Relaxed structures from a DFT study of these cases:
- a 2-atom Cu cluster on bare hexagonal La2O3(0001)
- a single Cu adatom on bare hexagonal La2O3(0001)
- a 3-atom Cu cluster on bare hexagonal La2O3(0001)
- a 4-atom Cu cluster on bare hexagonal La2O3(0001)
- a 5-atom Cu cluster on bare hexagonal La2O3(0001)
- a 6-atom Cu cluster on bare hexagonal La2O3(0001)

They can include metastable forms and reference structures, such as a clean host or a free molecule. Learned potentials proposed many of the starting structures, and made any amorphous part.

A clean slab (36 La and 54 O atoms), relaxed in r2SCAN+rVV10 with the first 45 atoms held:
90
Lattice="11.7859 0 0 -5.893 10.2069 0 0 0 28.8" pbc="T T F"
O 1.963 1.133 2
O 5.892 1.133 2
O 9.821 1.133 2
O -0.001 4.535 2
O 3.928 4.535 2
O 7.856 4.535 2
O -1.965 7.938 2
O 1.963 7.938 2
O 5.892 7.938 2
La -0.001 2.267 2.603
La 3.928 2.267 2.603
La 7.856 2.267 2.603
La -1.965 5.67 2.603
La 1.963 5.67 2.603
La 5.892 5.67 2.603
La -3.93 9.072 2.603
La -0.001 9.072 2.603
La 3.928 9.072 2.603
O 3.928 -0.001 4.106
O 7.856 -0.001 4.106
O 11.785 -0.001 4.106
O 1.963 3.401 4.106
O 5.892 3.401 4.106
O 9.821 3.401 4.106
O -0.001 6.804 4.106
O 3.928 6.804 4.106
O 7.856 6.804 4.106
La 1.963 1.133 5.585
La 5.892 1.133 5.585
La 9.821 1.133 5.585
La -0.001 4.535 5.585
La 3.928 4.535 5.585
La 7.856 4.535 5.585
La -1.965 7.938 5.585
La 1.963 7.938 5.585
La 5.892 7.938 5.585
O -0.001 2.267 6.241
O 3.928 2.267 6.241
O 7.856 2.267 6.241
O -1.965 5.67 6.241
O 1.963 5.67 6.241
O 5.892 5.67 6.241
O -3.93 9.072 6.241
O -0.001 9.072 6.241
O 3.928 9.072 6.241
O 1.963 1.133 8.025
O 5.892 1.133 8.025
O 9.821 1.133 8.025
O -0.001 4.535 8.025
O 3.928 4.535 8.025
O 7.856 4.535 8.025
O -1.965 7.938 8.025
O 1.963 7.938 8.025
O 5.892 7.938 8.025
La -0.001 2.267 8.683
La 3.928 2.267 8.683
La 7.856 2.267 8.683
La -1.965 5.67 8.683
La 1.963 5.67 8.683
La 5.892 5.67 8.683
La -3.93 9.072 8.683
La -0.001 9.072 8.683
La 3.928 9.072 8.683
O 3.928 -0.001 10.162
O 7.856 -0.001 10.162
O 11.785 -0.001 10.162
O 1.963 3.401 10.162
O 5.892 3.401 10.162
O 9.821 3.401 10.162
O -0.001 6.804 10.162
O 3.928 6.804 10.162
O 7.856 6.804 10.162
La 1.963 1.133 11.667
La 5.892 1.133 11.667
La 9.821 1.133 11.667
La -0.001 4.535 11.667
La 3.928 4.535 11.667
La 7.856 4.535 11.667
La -1.965 7.938 11.667
La 1.963 7.938 11.667
La 5.892 7.938 11.667
O -0.001 2.267 12.271
O 3.928 2.267 12.271
O 7.856 2.267 12.271
O -1.965 5.67 12.271
O 1.963 5.67 12.271
O 5.892 5.67 12.271
O -3.93 9.072 12.271
O -0.001 9.072 12.271
O 3.928 9.072 12.271

A slab (1 Cu, 36 La and 54 O atoms, net moment 1 μB), relaxed in r2SCAN+rVV10 with the first 45 atoms held:
91
Lattice="11.7859 0 0 -5.893 10.2069 0 0 0 28.8" pbc="T T F"
O 1.963 1.133 2
O 5.892 1.133 2
O 9.821 1.133 2
O -0.001 4.536 2
O 3.928 4.536 2
O 7.856 4.536 2
O -1.965 7.938 2
O 1.963 7.938 2
O 5.892 7.938 2
La -0.001 2.267 2.603
La 3.928 2.267 2.603
La 7.856 2.267 2.603
La -1.965 5.67 2.603
La 1.963 5.67 2.603
La 5.892 5.67 2.603
La -3.93 9.072 2.603
La -0.001 9.072 2.603
La 3.928 9.072 2.603
O 3.928 -0.001 4.106
O 7.856 -0.001 4.106
O 11.785 -0.001 4.106
O 1.963 3.401 4.106
O 5.892 3.401 4.106
O 9.821 3.401 4.106
O -0.001 6.804 4.106
O 3.928 6.804 4.106
O 7.856 6.804 4.106
La 1.963 1.133 5.585
La 5.892 1.133 5.585
La 9.821 1.133 5.585
La -0.001 4.536 5.585
La 3.928 4.536 5.585
La 7.856 4.536 5.585
La -1.965 7.938 5.585
La 1.963 7.938 5.585
La 5.892 7.938 5.585
O -0.001 2.267 6.241
O 3.928 2.267 6.241
O 7.856 2.267 6.241
O -1.965 5.67 6.241
O 1.963 5.67 6.241
O 5.892 5.67 6.241
O -3.93 9.072 6.241
O -0.001 9.072 6.241
O 3.928 9.072 6.241
O 1.971 1.129 8.029
O 5.891 1.138 8.023
O 9.815 1.132 8.021
O -0.003 4.54 8.02
O 3.93 4.536 8.034
O 7.856 4.536 8.026
O -1.97 7.936 8.023
O 1.967 7.936 8.019
O 5.893 7.935 8.034
La -0.001 2.267 8.688
La 3.928 2.266 8.685
La 7.857 2.266 8.682
La -1.962 5.67 8.682
La 1.956 5.669 8.679
La 5.897 5.666 8.68
La -3.928 9.072 8.685
La 0 9.072 8.686
La 3.925 9.078 8.679
O 11.773 0.017 10.152
O -1.952 3.393 10.154
O 1.94 3.404 10.152
O 5.904 3.396 10.159
O -3.917 6.798 10.16
O 0.007 6.825 10.165
O 3.908 6.816 10.173
O -1.93 10.187 10.177
O 1.945 10.188 10.168
La 1.963 1.134 11.682
La 9.827 1.134 11.674
La 5.892 1.179 11.669
La 0.003 4.529 11.674
La 3.928 4.544 11.653
La 7.855 4.536 11.657
La -2.007 7.913 11.669
La 2.012 7.91 11.656
La 5.884 7.934 11.653
O 3.924 2.289 12.215
O 7.86 2.276 12.242
O -1.97 5.662 12.243
O 5.891 5.671 12.246
O -3.95 9.064 12.217
O 0.002 2.265 12.277
O 1.971 5.661 12.261
O 0.032 9.05 12.347
O 3.937 9.07 12.261
Cu -0.384 9.301 14.154

A slab (1 Cu, 36 La and 54 O atoms, net moment 1 μB), relaxed in r2SCAN+rVV10 with the first 45 atoms held:
91
Lattice="11.7859 0 0 -5.893 10.2069 0 0 0 28.8" pbc="T T F"
O 1.963 1.133 2
O 5.892 1.133 2
O 9.821 1.133 2
O -0.001 4.536 2
O 3.928 4.536 2
O 7.856 4.536 2
O -1.965 7.938 2
O 1.963 7.938 2
O 5.892 7.938 2
La -0.001 2.267 2.603
La 3.928 2.267 2.603
La 7.856 2.267 2.603
La -1.965 5.67 2.603
La 1.963 5.67 2.603
La 5.892 5.67 2.603
La -3.93 9.072 2.603
La -0.001 9.072 2.603
La 3.928 9.072 2.603
O 3.928 -0.001 4.106
O 7.856 -0.001 4.106
O 11.785 -0.001 4.106
O 1.963 3.401 4.106
O 5.892 3.401 4.106
O 9.821 3.401 4.106
O -0.001 6.804 4.106
O 3.928 6.804 4.106
O 7.856 6.804 4.106
La 1.963 1.133 5.585
La 5.892 1.133 5.585
La 9.821 1.133 5.585
La -0.001 4.536 5.585
La 3.928 4.536 5.585
La 7.856 4.536 5.585
La -1.965 7.938 5.585
La 1.963 7.938 5.585
La 5.892 7.938 5.585
O -0.001 2.267 6.241
O 3.928 2.267 6.241
O 7.856 2.267 6.241
O -1.965 5.67 6.241
O 1.963 5.67 6.241
O 5.892 5.67 6.241
O -3.93 9.072 6.241
O -0.001 9.072 6.241
O 3.928 9.072 6.241
O 1.964 1.137 8.019
O 5.888 1.13 8.019
O 9.825 1.129 8.019
O 0 4.538 8.03
O 3.926 4.537 8.03
O 7.857 4.543 8.025
O -1.962 7.934 8.02
O 1.963 7.937 8.026
O 5.888 7.935 8.019
La -0.004 2.263 8.677
La 3.932 2.263 8.677
La 7.857 2.266 8.685
La -1.967 5.67 8.682
La 1.964 5.673 8.678
La 5.895 5.671 8.683
La -3.929 9.071 8.685
La -0.002 9.073 8.681
La 3.93 9.073 8.681
O 7.856 0.017 10.155
O 1.963 3.384 10.17
O 5.904 3.384 10.152
O 9.811 3.381 10.153
O -3.93 6.838 10.172
O -0.005 6.816 10.162
O 3.934 6.814 10.161
O -5.871 10.198 10.166
O -1.986 10.194 10.167
La 5.896 1.137 11.677
La 9.817 1.137 11.677
La 1.963 1.186 11.658
La 0.004 4.532 11.656
La 3.923 4.532 11.656
La 7.856 4.532 11.681
La -1.922 7.913 11.671
La 1.963 7.936 11.659
La 5.849 7.913 11.671
O -1.951 5.655 12.228
O 1.965 5.668 12.244
O 5.879 5.656 12.229
O 0.011 9.069 12.246
O 3.918 9.069 12.245
O -0.002 2.276 12.255
O 3.931 2.276 12.256
O 7.857 2.268 12.277
O -3.929 9.098 12.332
Cu -3.921 8.766 14.171

A clean slab (36 La and 54 O atoms), relaxed in PBEsol with the first 45 atoms held:
90
Lattice="11.7859 0 0 -5.893 10.2069 0 0 0 28.8" pbc="T T F"
O 1.963 1.133 2
O 5.892 1.133 2
O 9.821 1.133 2
O -0.001 4.535 2
O 3.928 4.535 2
O 7.856 4.535 2
O -1.965 7.938 2
O 1.963 7.938 2
O 5.892 7.938 2
La -0.001 2.267 2.603
La 3.928 2.267 2.603
La 7.856 2.267 2.603
La -1.965 5.67 2.603
La 1.963 5.67 2.603
La 5.892 5.67 2.603
La -3.93 9.072 2.603
La -0.001 9.072 2.603
La 3.928 9.072 2.603
O 3.928 -0.001 4.106
O 7.856 -0.001 4.106
O 11.785 -0.001 4.106
O 1.963 3.401 4.106
O 5.892 3.401 4.106
O 9.821 3.401 4.106
O -0.001 6.804 4.106
O 3.928 6.804 4.106
O 7.856 6.804 4.106
La 1.963 1.133 5.585
La 5.892 1.133 5.585
La 9.821 1.133 5.585
La -0.001 4.535 5.585
La 3.928 4.535 5.585
La 7.856 4.535 5.585
La -1.965 7.938 5.585
La 1.963 7.938 5.585
La 5.892 7.938 5.585
O -0.001 2.267 6.241
O 3.928 2.267 6.241
O 7.856 2.267 6.241
O -1.965 5.67 6.241
O 1.963 5.67 6.241
O 5.892 5.67 6.241
O -3.93 9.072 6.241
O -0.001 9.072 6.241
O 3.928 9.072 6.241
O 1.963 1.133 7.996
O 5.892 1.133 7.996
O 9.821 1.133 7.996
O -0.001 4.535 7.996
O 3.928 4.535 7.996
O 7.856 4.535 7.996
O -1.965 7.938 7.996
O 1.963 7.938 7.996
O 5.892 7.938 7.996
La -0.001 2.267 8.647
La 3.928 2.267 8.647
La 7.856 2.267 8.647
La -1.965 5.67 8.647
La 1.963 5.67 8.647
La 5.892 5.67 8.647
La -3.93 9.072 8.647
La -0.001 9.072 8.647
La 3.928 9.072 8.647
O 3.928 -0.001 10.098
O 7.856 -0.001 10.098
O 11.785 -0.001 10.098
O 1.963 3.401 10.098
O 5.892 3.401 10.098
O 9.821 3.401 10.098
O -0.001 6.804 10.098
O 3.928 6.804 10.098
O 7.856 6.804 10.098
La 1.963 1.133 11.576
La 5.892 1.133 11.576
La 9.821 1.133 11.576
La -0.001 4.535 11.576
La 3.928 4.535 11.576
La 7.856 4.535 11.576
La -1.965 7.938 11.576
La 1.963 7.938 11.576
La 5.892 7.938 11.576
O -0.001 2.267 12.161
O 3.928 2.267 12.161
O 7.856 2.267 12.161
O -1.965 5.67 12.161
O 1.963 5.67 12.161
O 5.892 5.67 12.161
O -3.93 9.072 12.161
O -0.001 9.072 12.161
O 3.928 9.072 12.161

A slab (1 Cu, 36 La and 54 O atoms, net moment 1 μB), relaxed in PBEsol with the first 45 atoms held:
91
Lattice="11.7859 0 0 -5.893 10.2069 0 0 0 28.8" pbc="T T F"
O 1.963 1.133 2
O 5.892 1.133 2
O 9.821 1.133 2
O -0.001 4.536 2
O 3.928 4.536 2
O 7.856 4.536 2
O -1.965 7.938 2
O 1.963 7.938 2
O 5.892 7.938 2
La -0.001 2.267 2.603
La 3.928 2.267 2.603
La 7.856 2.267 2.603
La -1.965 5.67 2.603
La 1.963 5.67 2.603
La 5.892 5.67 2.603
La -3.93 9.072 2.603
La -0.001 9.072 2.603
La 3.928 9.072 2.603
O 3.928 -0.001 4.106
O 7.856 -0.001 4.106
O 11.785 -0.001 4.106
O 1.963 3.401 4.106
O 5.892 3.401 4.106
O 9.821 3.401 4.106
O -0.001 6.804 4.106
O 3.928 6.804 4.106
O 7.856 6.804 4.106
La 1.963 1.133 5.585
La 5.892 1.133 5.585
La 9.821 1.133 5.585
La -0.001 4.536 5.585
La 3.928 4.536 5.585
La 7.856 4.536 5.585
La -1.965 7.938 5.585
La 1.963 7.938 5.585
La 5.892 7.938 5.585
O -0.001 2.267 6.241
O 3.928 2.267 6.241
O 7.856 2.267 6.241
O -1.965 5.67 6.241
O 1.963 5.67 6.241
O 5.892 5.67 6.241
O -3.93 9.072 6.241
O -0.001 9.072 6.241
O 3.928 9.072 6.241
O 1.972 1.129 8.001
O 5.891 1.139 7.994
O 9.814 1.132 7.991
O -0.003 4.542 7.991
O 3.93 4.536 8.005
O 7.856 4.536 7.998
O -1.97 7.936 7.993
O 1.968 7.936 7.991
O 5.893 7.935 8.006
La 3.928 2.265 8.649
La 7.857 2.265 8.646
La -1.962 5.67 8.646
La 1.955 5.669 8.642
La 5.897 5.666 8.643
La -3.928 9.073 8.649
La 3.925 9.079 8.642
La -0.002 2.268 8.65
La -0.001 9.072 8.65
O 11.77 0.021 10.087
O -1.949 3.392 10.089
O 1.936 3.405 10.087
O 5.903 3.395 10.098
O -3.917 6.799 10.099
O 0.006 6.827 10.103
O 3.908 6.815 10.114
O -1.928 10.185 10.115
O 1.944 10.189 10.105
La 1.96 1.135 11.589
La 9.827 1.135 11.583
La 5.891 1.182 11.585
La 0.002 4.529 11.583
La 3.926 4.545 11.562
La 7.854 4.537 11.566
La -2.01 7.914 11.585
La 2.013 7.909 11.568
La 5.883 7.935 11.562
O 3.92 2.291 12.108
O 7.861 2.278 12.135
O -1.972 5.66 12.135
O 5.89 5.671 12.138
O -3.953 9.067 12.11
O 0.001 2.266 12.171
O 1.969 5.662 12.154
O 0.035 9.05 12.244
O 3.937 9.071 12.153
Cu -0.401 9.312 14.043

A clean slab (36 La and 54 O atoms), relaxed in rev-vdW-DF2 with the first 45 atoms held:
90
Lattice="11.7859 0 0 -5.893 10.2069 0 0 0 28.8" pbc="T T F"
O 1.963 1.133 2
O 5.892 1.133 2
O 9.821 1.133 2
O -0.001 4.535 2
O 3.928 4.535 2
O 7.856 4.535 2
O -1.965 7.938 2
O 1.963 7.938 2
O 5.892 7.938 2
La -0.001 2.267 2.603
La 3.928 2.267 2.603
La 7.856 2.267 2.603
La -1.965 5.67 2.603
La 1.963 5.67 2.603
La 5.892 5.67 2.603
La -3.93 9.072 2.603
La -0.001 9.072 2.603
La 3.928 9.072 2.603
O 3.928 -0.001 4.106
O 7.856 -0.001 4.106
O 11.785 -0.001 4.106
O 1.963 3.401 4.106
O 5.892 3.401 4.106
O 9.821 3.401 4.106
O -0.001 6.804 4.106
O 3.928 6.804 4.106
O 7.856 6.804 4.106
La 1.963 1.133 5.585
La 5.892 1.133 5.585
La 9.821 1.133 5.585
La -0.001 4.535 5.585
La 3.928 4.535 5.585
La 7.856 4.535 5.585
La -1.965 7.938 5.585
La 1.963 7.938 5.585
La 5.892 7.938 5.585
O -0.001 2.267 6.241
O 3.928 2.267 6.241
O 7.856 2.267 6.241
O -1.965 5.67 6.241
O 1.963 5.67 6.241
O 5.892 5.67 6.241
O -3.93 9.072 6.241
O -0.001 9.072 6.241
O 3.928 9.072 6.241
O 1.963 1.133 8.032
O 5.892 1.133 8.032
O 9.821 1.133 8.032
O -0.001 4.535 8.032
O 3.928 4.535 8.032
O 7.856 4.535 8.032
O -1.965 7.938 8.032
O 1.963 7.938 8.032
O 5.892 7.938 8.032
La -0.001 2.267 8.692
La 3.928 2.267 8.692
La 7.856 2.267 8.692
La -1.965 5.67 8.692
La 1.963 5.67 8.692
La 5.892 5.67 8.692
La -3.93 9.072 8.692
La -0.001 9.072 8.692
La 3.928 9.072 8.692
O 3.928 -0.001 10.183
O 7.856 -0.001 10.183
O 11.785 -0.001 10.183
O 1.963 3.401 10.183
O 5.892 3.401 10.183
O 9.821 3.401 10.183
O -0.001 6.804 10.183
O 3.928 6.804 10.183
O 7.856 6.804 10.183
La 1.963 1.133 11.698
La 5.892 1.133 11.698
La 9.821 1.133 11.698
La -0.001 4.535 11.698
La 3.928 4.535 11.698
La 7.856 4.535 11.698
La -1.965 7.938 11.698
La 1.963 7.938 11.698
La 5.892 7.938 11.698
O -0.001 2.267 12.313
O 3.928 2.267 12.313
O 7.856 2.267 12.313
O -1.965 5.67 12.313
O 1.963 5.67 12.313
O 5.892 5.67 12.313
O -3.93 9.072 12.313
O -0.001 9.072 12.313
O 3.928 9.072 12.313

A slab (1 Cu, 36 La and 54 O atoms, net moment 1 μB), relaxed in rev-vdW-DF2 with the first 45 atoms held:
91
Lattice="11.7859 0 0 -5.893 10.2069 0 0 0 28.8" pbc="T T F"
O 1.963 1.133 2
O 5.892 1.133 2
O 9.821 1.133 2
O -0.001 4.536 2
O 3.928 4.536 2
O 7.856 4.536 2
O -1.965 7.938 2
O 1.963 7.938 2
O 5.892 7.938 2
La -0.001 2.267 2.603
La 3.928 2.267 2.603
La 7.856 2.267 2.603
La -1.965 5.67 2.603
La 1.963 5.67 2.603
La 5.892 5.67 2.603
La -3.93 9.072 2.603
La -0.001 9.072 2.603
La 3.928 9.072 2.603
O 3.928 -0.001 4.106
O 7.856 -0.001 4.106
O 11.785 -0.001 4.106
O 1.963 3.401 4.106
O 5.892 3.401 4.106
O 9.821 3.401 4.106
O -0.001 6.804 4.106
O 3.928 6.804 4.106
O 7.856 6.804 4.106
La 1.963 1.133 5.585
La 5.892 1.133 5.585
La 9.821 1.133 5.585
La -0.001 4.536 5.585
La 3.928 4.536 5.585
La 7.856 4.536 5.585
La -1.965 7.938 5.585
La 1.963 7.938 5.585
La 5.892 7.938 5.585
O -0.001 2.267 6.241
O 3.928 2.267 6.241
O 7.856 2.267 6.241
O -1.965 5.67 6.241
O 1.963 5.67 6.241
O 5.892 5.67 6.241
O -3.93 9.072 6.241
O -0.001 9.072 6.241
O 3.928 9.072 6.241
O 1.971 1.129 8.035
O 5.89 1.138 8.029
O 9.815 1.133 8.026
O -0.003 4.54 8.025
O 3.93 4.536 8.039
O 7.856 4.536 8.031
O -1.97 7.937 8.029
O 1.967 7.936 8.026
O 5.893 7.935 8.04
La -0.002 2.268 8.697
La 3.928 2.266 8.695
La 7.857 2.266 8.692
La -1.963 5.67 8.692
La 1.956 5.669 8.688
La 5.897 5.666 8.689
La -3.928 9.072 8.695
La -0.001 9.072 8.698
La 3.925 9.078 8.688
O 11.771 0.019 10.172
O -1.951 3.393 10.174
O 1.938 3.404 10.172
O 5.903 3.396 10.182
O -3.918 6.799 10.182
O 0.006 6.82 10.184
O 3.909 6.814 10.195
O -1.935 10.189 10.197
O 1.949 10.192 10.185
La 1.961 1.135 11.714
La 9.826 1.134 11.706
La 5.891 1.177 11.706
La 0.002 4.53 11.706
La 3.927 4.545 11.686
La 7.854 4.537 11.69
La -2.005 7.915 11.705
La 2.009 7.912 11.688
La 5.883 7.935 11.686
O 0.001 2.266 12.32
O 3.922 2.29 12.259
O 7.86 2.277 12.286
O -1.971 5.662 12.287
O 1.97 5.662 12.303
O 5.891 5.671 12.291
O -3.952 9.066 12.261
O 3.937 9.07 12.303
O 0.031 9.052 12.381
Cu -0.382 9.299 14.227

A slab (2 Cu, 36 La and 54 O atoms), relaxed in r2SCAN+rVV10 with the first 45 atoms held:
92
Lattice="11.7859 0 0 -5.893 10.2069 0 0 0 28.8" pbc="T T F"
O 1.963 1.133 2
O 5.892 1.133 2
O 9.821 1.133 2
O -0.001 4.536 2
O 3.928 4.536 2
O 7.856 4.536 2
O -1.965 7.938 2
O 1.963 7.938 2
O 5.892 7.938 2
La -0.001 2.267 2.603
La 3.928 2.267 2.603
La 7.856 2.267 2.603
La -1.965 5.67 2.603
La 1.963 5.67 2.603
La 5.892 5.67 2.603
La -3.93 9.072 2.603
La -0.001 9.072 2.603
La 3.928 9.072 2.603
O 3.928 -0.001 4.106
O 7.856 -0.001 4.106
O 11.785 -0.001 4.106
O 1.963 3.401 4.106
O 5.892 3.401 4.106
O 9.821 3.401 4.106
O -0.001 6.804 4.106
O 3.928 6.804 4.106
O 7.856 6.804 4.106
La 1.963 1.133 5.585
La 5.892 1.133 5.585
La 9.821 1.133 5.585
La -0.001 4.536 5.585
La 3.928 4.536 5.585
La 7.856 4.536 5.585
La -1.965 7.938 5.585
La 1.963 7.938 5.585
La 5.892 7.938 5.585
O -0.001 2.267 6.241
O 3.928 2.267 6.241
O 7.856 2.267 6.241
O -1.965 5.67 6.241
O 1.963 5.67 6.241
O 5.892 5.67 6.241
O -3.93 9.072 6.241
O -0.001 9.072 6.241
O 3.928 9.072 6.241
O 1.951 1.13 8.025
O 5.897 1.121 8.008
O 9.823 1.142 8.013
O 0 4.534 8.032
O 7.851 4.54 8.037
O 3.933 4.553 8.034
O -1.962 7.945 8.011
O 1.952 7.934 8.012
O 5.899 7.926 8.021
La -0.001 2.264 8.677
La 3.934 2.267 8.689
La 7.848 2.259 8.675
La -1.964 5.683 8.676
La 1.966 5.674 8.685
La 5.894 5.671 8.697
La -3.926 9.068 8.681
La -0.001 9.073 8.677
La 3.927 9.069 8.677
O 5.885 3.319 10.137
O -3.887 6.841 10.14
O 3.928 0.026 10.157
O 1.985 3.383 10.165
O 9.815 3.389 10.174
O -0.009 6.819 10.153
O 3.898 6.892 10.181
O 2.012 10.186 10.176
O 5.833 10.17 10.189
La 7.891 4.511 11.638
La 1.973 1.144 11.677
La 5.883 1.148 11.68
La 9.819 1.161 11.668
La -0.012 4.527 11.656
La 3.911 4.538 11.715
La -1.967 7.935 11.665
La 1.921 7.923 11.652
La 5.932 7.925 11.662
O 5.928 5.641 12.082
O 1.933 5.66 12.212
O -3.921 9.076 12.243
O -0.01 9.076 12.247
O 0.003 2.268 12.26
O 3.926 2.276 12.311
O 7.861 2.268 12.278
O -1.96 5.666 12.262
O 3.89 9.127 12.456
Cu 4.092 8.211 14.05
Cu 4.601 6.719 15.575

A slab (2 Cu, 36 La and 54 O atoms), relaxed in r2SCAN+rVV10 with the first 45 atoms held:
92
Lattice="11.7859 0 0 -5.893 10.2069 0 0 0 28.8" pbc="T T F"
O 1.963 1.133 2
O 5.892 1.133 2
O 9.821 1.133 2
O -0.001 4.536 2
O 3.928 4.536 2
O 7.856 4.536 2
O -1.965 7.938 2
O 1.963 7.938 2
O 5.892 7.938 2
La -0.001 2.267 2.603
La 3.928 2.267 2.603
La 7.856 2.267 2.603
La -1.965 5.67 2.603
La 1.963 5.67 2.603
La 5.892 5.67 2.603
La -3.93 9.072 2.603
La -0.001 9.072 2.603
La 3.928 9.072 2.603
O 3.928 -0.001 4.106
O 7.856 -0.001 4.106
O 11.785 -0.001 4.106
O 1.963 3.401 4.106
O 5.892 3.401 4.106
O 9.821 3.401 4.106
O -0.001 6.804 4.106
O 3.928 6.804 4.106
O 7.856 6.804 4.106
La 1.963 1.133 5.585
La 5.892 1.133 5.585
La 9.821 1.133 5.585
La -0.001 4.536 5.585
La 3.928 4.536 5.585
La 7.856 4.536 5.585
La -1.965 7.938 5.585
La 1.963 7.938 5.585
La 5.892 7.938 5.585
O -0.001 2.267 6.241
O 3.928 2.267 6.241
O 7.856 2.267 6.241
O -1.965 5.67 6.241
O 1.963 5.67 6.241
O 5.892 5.67 6.241
O -3.93 9.072 6.241
O -0.001 9.072 6.241
O 3.928 9.072 6.241
O 1.964 1.122 8.02
O 5.92 1.138 8.037
O 9.795 1.137 8.038
O 7.856 4.524 8.035
O 0.013 4.55 8.022
O 3.914 4.551 8.023
O -1.976 7.939 8.027
O 1.963 7.921 8.008
O 5.902 7.939 8.027
La -0.004 2.268 8.688
La 3.931 2.267 8.688
La 7.857 2.279 8.699
La -1.958 5.665 8.677
La 1.963 5.671 8.685
La 5.885 5.665 8.677
La -3.931 9.081 8.678
La 0 9.066 8.68
La 3.924 9.064 8.679
O -1.891 3.436 10.131
O 5.821 3.438 10.132
O 3.975 0.024 10.156
O 11.747 0.022 10.158
O 1.965 3.35 10.154
O 7.856 6.77 10.165
O -0.016 6.862 10.185
O 3.942 6.866 10.185
O 1.966 10.048 10.232
La 7.854 4.56 11.638
La 1.962 1.145 11.677
La 5.869 1.132 11.691
La 9.842 1.133 11.69
La -0.018 4.522 11.669
La 3.943 4.521 11.669
La -2 7.903 11.653
La 1.965 7.914 11.67
La 5.927 7.905 11.655
O 7.856 2.292 12.061
O 1.963 5.654 12.181
O -3.928 9.079 12.216
O -0.005 2.268 12.289
O 3.932 2.268 12.289
O -1.972 5.65 12.275
O 5.897 5.651 12.276
O -0.166 9.066 12.432
O 4.095 9.069 12.434
Cu 0.851 9.339 14.057
Cu 3.073 9.34 14.056

A slab (2 Cu, 36 La and 54 O atoms), relaxed in r2SCAN+rVV10 with the first 45 atoms held:
92
Lattice="11.7859 0 0 -5.893 10.2069 0 0 0 28.8" pbc="T T F"
O 1.963 1.133 2
O 5.892 1.133 2
O 9.821 1.133 2
O -0.001 4.536 2
O 3.928 4.536 2
O 7.856 4.536 2
O -1.965 7.938 2
O 1.963 7.938 2
O 5.892 7.938 2
La -0.001 2.267 2.603
La 3.928 2.267 2.603
La 7.856 2.267 2.603
La -1.965 5.67 2.603
La 1.963 5.67 2.603
La 5.892 5.67 2.603
La -3.93 9.072 2.603
La -0.001 9.072 2.603
La 3.928 9.072 2.603
O 3.928 -0.001 4.106
O 7.856 -0.001 4.106
O 11.785 -0.001 4.106
O 1.963 3.401 4.106
O 5.892 3.401 4.106
O 9.821 3.401 4.106
O -0.001 6.804 4.106
O 3.928 6.804 4.106
O 7.856 6.804 4.106
La 1.963 1.133 5.585
La 5.892 1.133 5.585
La 9.821 1.133 5.585
La -0.001 4.536 5.585
La 3.928 4.536 5.585
La 7.856 4.536 5.585
La -1.965 7.938 5.585
La 1.963 7.938 5.585
La 5.892 7.938 5.585
O -0.001 2.267 6.241
O 3.928 2.267 6.241
O 7.856 2.267 6.241
O -1.965 5.67 6.241
O 1.963 5.67 6.241
O 5.892 5.67 6.241
O -3.93 9.072 6.241
O -0.001 9.072 6.241
O 3.928 9.072 6.241
O 1.947 1.127 8.024
O 5.903 1.115 8.012
O 9.825 1.14 8.008
O 0.001 4.535 8.048
O 3.934 4.556 8.049
O 1.942 7.929 8.02
O 5.906 7.918 8.037
O -1.96 7.958 7.99
O 7.849 4.542 8.055
La -0.003 2.261 8.678
La 3.933 2.268 8.702
La 7.852 2.256 8.678
La -1.965 5.704 8.675
La 1.966 5.669 8.701
La 5.891 5.664 8.715
La -3.915 9.071 8.671
La -0.012 9.071 8.671
La 3.923 9.066 8.669
O 5.914 3.263 10.134
O -3.832 6.891 10.122
O -0.063 6.857 10.13
O 3.917 0.053 10.162
O 1.961 3.331 10.161
O 9.81 3.382 10.195
O 3.883 6.916 10.165
O 2.062 10.168 10.209
O 5.795 10.151 10.214
La -0.047 4.496 11.635
La 7.914 4.48 11.625
La 1.9 7.944 11.607
La 5.953 7.957 11.596
La 9.818 1.105 11.717
La 1.984 1.169 11.685
La 5.872 1.174 11.688
La -1.972 7.934 11.669
La 3.905 4.596 11.795
O 5.962 5.657 11.969
O 1.876 5.668 12.108
O -0.016 9.095 12.236
O -0.013 2.25 12.283
O 3.924 2.312 12.34
O 7.87 2.252 12.308
O -1.969 5.659 12.271
O -3.924 9.093 12.255
O 3.925 9.056 12.56
Cu 3.96 7.749 13.878
Cu 4.054 5.829 14.981
